Relaxed structures from a DFT study of the aqueous oxidation of the Ge-Si bond of Ge(SiH3)(OH)2-SiH3 (a cluster model of SiGe) by HO2⁻; 6 further explicit waters, multistep oxidation

They can include metastable forms and fragments. Learned potentials proposed many of the starting structures.

The reactants' complex (1 Ge, 21 H, 10 O and 2 Si atoms, charge -1, singlet), relaxed in B3LYP-D4 in a continuum of water:
34
pbc="F F F"
O 0.121 -1.387 -0.022
Ge 1.71 -0.659 -0.517
O 1.67 1.103 -0.016
Si 3.342 -1.812 0.818
Si 1.844 -0.524 -2.913
O -1.812 -0.269 -1.329
O -3.076 -0.475 -0.628
O -0.303 -1.099 2.648
O 0.885 1.455 2.614
O -2.775 0.071 2.088
O -1.475 2.507 1.792
O -2.224 -0.657 -3.907
O -0.789 2.144 -0.858
H -0.666 -0.967 -0.522
H 1.519 1.217 0.953
H 4.702 -1.356 0.437
H 3.231 -3.275 0.595
H 3.097 -1.503 2.249
H 0.725 0.311 -3.417
H 1.749 -1.888 -3.491
H 3.139 0.088 -3.304
H -3.252 -1.422 -0.759
H 0.181 -0.261 2.805
H -0.146 -1.272 1.685
H 0.042 1.939 2.4
H 1.352 1.994 3.27
H -1.951 -0.401 2.353
H -2.889 -0.153 1.135
H -2.019 1.698 1.948
H -1.276 2.463 0.822
H -1.463 -0.241 -4.336
H -2.071 -0.505 -2.923
H -1.25 1.273 -1.041
H 0.126 1.865 -0.629

The products' complex (1 Ge, 21 H, 10 O and 2 Si atoms, charge -1, singlet), relaxed in B3LYP-D4 in a continuum of water:
34
pbc="F F F"
O -1.299 -1.709 -1.458
Ge 0.321 -1.459 -0.739
O -0.023 -1.239 1.031
Si 1.824 -3.256 -1.214
Si -1.348 2.77 -2.203
O -0.432 2.187 -1.01
O 1.019 0.072 -1.358
O 2.252 -0.592 2.344
O -2.239 -2.553 1.972
O 1.361 3.431 0.458
O 2.917 1.13 0.354
O -1.549 1.142 1.158
O -3.327 -0.718 0.13
H 2.575 0.059 1.664
H 0.809 -1.076 1.554
H 1.97 -3.388 -2.682
H 1.264 -4.499 -0.632
H 3.128 -2.934 -0.589
H -1.088 4.218 -2.474
H -1.122 2.052 -3.496
H -2.811 2.656 -1.911
H -2.037 -1.315 -0.924
H 2.919 -1.295 2.359
H -1.165 1.583 0.346
H -3.151 -1.401 0.814
H -1.382 -2.125 1.728
H 0.644 3.01 -0.111
H 0.939 3.594 1.314
H 2.457 1.991 0.496
H 2.341 0.69 -0.316
H -0.98 0.35 1.266
H -2.378 -2.324 2.903
H -2.823 0.062 0.47
H 0.412 0.885 -1.242

An intermediate (1 Ge, 21 H, 10 O and 2 Si atoms, charge -1, singlet), relaxed in B3LYP-D4 in a continuum of water:
34
pbc="F F F"
O 2.761 -0.382 -0.98
Ge 1.022 -0.837 -0.493
O 0.542 0.561 0.628
Si 1.464 -2.596 1.094
Si -0.335 -0.988 -2.521
O -1.892 -0.873 -1.474
O -1.943 -1.851 -0.399
O -1.752 -0.338 1.842
O -0.421 2.701 -0.789
O -3.666 1.685 1.593
O 4.564 0.278 0.923
O -2.89 1.538 -1.009
O 2.411 1.016 2.602
H 2.793 0.043 -1.852
H 0.24 1.351 0.112
H 1.511 -3.899 0.379
H 0.385 -2.657 2.112
H 2.767 -2.394 1.783
H -1.007 0.145 -3.244
H -0.637 -2.398 -2.915
H 0.973 -0.888 -3.356
H -1.937 -1.286 0.422
H -2.429 0.377 1.834
H -0.922 0.082 1.509
H -1.336 2.362 -0.952
H -0.008 2.739 -1.665
H -3.51 1.681 0.616
H -4.563 1.338 1.707
H 4.982 -0.555 1.191
H 3.945 0.026 0.189
H -2.566 0.603 -1.171
H -3.472 1.751 -1.754
H 3.225 0.769 2.112
H 1.702 0.898 1.927
